Relaxed crystal structures

CsUTiTe5 (Pmma), relaxed in r2SCAN+rVV10:
{"group": "Pmma", "cell": {"a": 6.144, "b": 8.395, "c": 10.435}, "sites": [["Cs", "2e", 0.25, 0, 0.2148], ["U", "2f", 0.25, 0.5, 0.6692], ["Ti", "2b", 0, 0.5, 0], ["Te", "2f", 0.25, 0.5, 0.2219], ["Te", "4h", 0, 0.2479, 0.5], ["Te", "4k", 0.25, 0.2576, 0.8917]]}

CsK5Te3 (P3m1), relaxed in r2SCAN+rVV10:
{"group": "P3m1", "cell": {"a": 5.82, "c": 14.455}, "sites": [["Te", "1a", 0, 0, 0], ["Te", "1b", "1/3", "2/3", 0.3574], ["Te", "1c", "2/3", "1/3", 0.6787], ["Cs", "1b", "1/3", "2/3", 0.0986], ["K", "1a", 0, 0, 0.268], ["K", "1c", "2/3", "1/3", 0.4372], ["K", "1b", "1/3", "2/3", 0.6012], ["K", "1a", 0, 0, 0.7584], ["K", "1c", "2/3", "1/3", 0.9212]]}

CsNa5Te3 (P-3m1), relaxed in r2SCAN+rVV10:
{"group": "P-3m1", "cell": {"a": 5.226, "c": 26.909}, "sites": [["Cs", "2d", "2/3", "1/3", 0.0458], ["Te", "2d", "1/3", "2/3", 0.1161], ["Te", "2c", 0, 0, 0.2702], ["Te", "2d", "2/3", "1/3", 0.4234], ["Na", "2c", 0, 0, 0.1546], ["Na", "2d", "1/3", "2/3", 0.2325], ["Na", "2d", "2/3", "1/3", 0.3073], ["Na", "2c", 0, 0, 0.3862], ["Na", "2d", "1/3", "2/3", 0.4606]]}

Cs2Ba8Te9 (R-3m), relaxed in r2SCAN+rVV10:
{"group": "R-3m", "cell": {"a": 5.04, "c": 115.447}, "sites": [["Cs", "6c", 0, 0, 0.1553], ["Te", "3a", 0, 0, 0], ["Te", "6c", 0, 0, 0.7012], ["Te", "6c", 0, 0, 0.4024], ["Te", "6c", 0, 0, 0.1035], ["Te", "6c", 0, 0, 0.8047], ["Ba", "6c", 0, 0, 0.3506], ["Ba", "6c", 0, 0, 0.0518], ["Ba", "6c", 0, 0, 0.7529], ["Ba", "6c", 0, 0, 0.4541]]}

Cs2Sr9Te9 (I4/mmm), relaxed in r2SCAN+rVV10:
{"group": "I4/mmm", "cell": {"a": 4.71, "c": 77.851}, "sites": [["Cs", "4e", 0, 0, 0.2205], ["Te", "2a", 0, 0, 0], ["Sr", "2b", 0, 0, 0.5], ["Sr", "4e", 0, 0, 0.0428], ["Te", "4e", 0, 0, 0.0857], ["Sr", "4e", 0, 0, 0.1286], ["Te", "4e", 0, 0, 0.1718], ["Te", "4e", 0, 0, 0.4572], ["Sr", "4e", 0, 0, 0.4145], ["Te", "4e", 0, 0, 0.3716], ["Sr", "4e", 0, 0, 0.3295]]}

Cs2Sr9Te9 (I4/mmm), no spin, relaxed in r2SCAN+rVV10:
{"group": "I4/mmm", "cell": {"a": 4.71, "c": 77.973}, "sites": [["Cs", "4e", 0, 0, 0.221], ["Te", "2a", 0, 0, 0], ["Sr", "2b", 0, 0, 0.5], ["Sr", "4e", 0, 0, 0.0427], ["Te", "4e", 0, 0, 0.0856], ["Sr", "4e", 0, 0, 0.1282], ["Te", "4e", 0, 0, 0.1719], ["Te", "4e", 0, 0, 0.4573], ["Sr", "4e", 0, 0, 0.4148], ["Te", "4e", 0, 0, 0.3719], ["Sr", "4e", 0, 0, 0.3301]]}
